Relaxed surfaces of CuVO3 (C2/c)

Miller indices refer to the conventional cell with roughly a = 10.1 Å, b = 8.4 Å, c = 5.8 Å, beta = 110.5°. A slab's termination, or an adsorbate's site, needn't be the most stable one. Unless it was free, the lattice is the bulk crystal's, which may come from another functional.

A (110) slab with CO added as an adsorbate (1 C, 8 Cu, 25 O and 8 V atoms), relaxed in r2SCAN+U with the first 10 atoms held:
42
Lattice="5.9849 0 0 1.6119 6.3618 0 0 0 27.0742" pbc="T T F"
O 0.554 0.304 6.081
O 1.076 3.019 6.328
Cu 1.582 4.843 6.452
V 0.672 1.593 7.112
O 5.216 5.557 7.466
O 4.955 1.81 7.845
Cu 4.881 3.763 7.903
O 2.015 5.231 8.342
V 3.653 0.582 8.403
O 1.994 1.352 8.392
O 3.925 3.929 9.86
V 2.274 4.705 9.877
O 3.954 0.171 9.963
O 0.912 3.52 10.259
Cu 1.464 1.531 10.398
O 2.303 6.096 10.856
V 5.266 3.686 11.069
Cu 4.66 0.366 11.798
O 5.03 2.266 11.88
O 5.376 4.932 12.209
O 2.179 1.406 12.324
O 2.584 4.057 12.597
Cu 3.307 5.87 12.773
V 2.291 2.66 13.449
O 5.301 0.243 13.84
Cu 6.431 4.762 14.037
O 6.64 2.838 14.285
O 3.657 2.439 14.57
O 3.919 5.933 14.635
V 5.263 1.693 14.729
V 3.863 5.473 16.217
O 5.428 1.317 16.32
O 2.325 4.575 16.505
O 5.367 4.521 16.577
O 2.249 0.45 17.187
V 6.872 4.488 17.547
Cu 4.882 1.302 18.154
Cu 2.589 1.986 18.212
O 0.994 3.027 18.396
O 6.859 5.792 18.565
C 4.017 2.551 19.266
O 4.295 3.232 20.151

A (110) slab (8 Cu, 24 O and 8 V atoms), relaxed in r2SCAN+U with the first 10 atoms held:
40
Lattice="5.9849 0 0 1.6119 6.3618 0 0 0 27.0742" pbc="T T F"
O 0.554 0.304 6.081
O 1.076 3.019 6.328
Cu 1.582 4.843 6.452
V 0.672 1.593 7.112
O 5.216 5.557 7.466
O 4.955 1.81 7.845
Cu 4.881 3.763 7.903
O 2.015 5.231 8.342
V 3.653 0.582 8.403
O 1.994 1.352 8.392
O 3.953 3.954 9.855
V 2.283 4.714 9.881
O 3.932 0.182 9.967
O 0.914 3.53 10.277
Cu 1.493 1.522 10.402
O 2.254 6.126 10.816
V 5.273 3.716 11.091
Cu 4.798 0.358 11.751
O 5.06 2.289 11.912
O 5.442 4.962 12.227
O 2.245 1.358 12.302
O 2.734 4.066 12.443
Cu 3.517 5.836 12.887
V 2.39 2.696 13.326
O 5.416 0.29 13.837
O 0.769 2.926 14.141
Cu 6.553 4.847 14.126
O 3.714 2.491 14.486
V 5.355 1.808 14.594
O 3.952 5.724 14.815
O 5.531 1.593 16.22
V 4.197 5.218 16.366
O 5.822 4.431 16.467
O 2.751 4.323 16.958
O 2.828 0.184 17.374
Cu 5.345 0.632 17.712
V 1.136 4.265 17.726
Cu 1.785 1.478 17.986
O 0.887 2.878 18.637
O 6.97 5.544 18.786
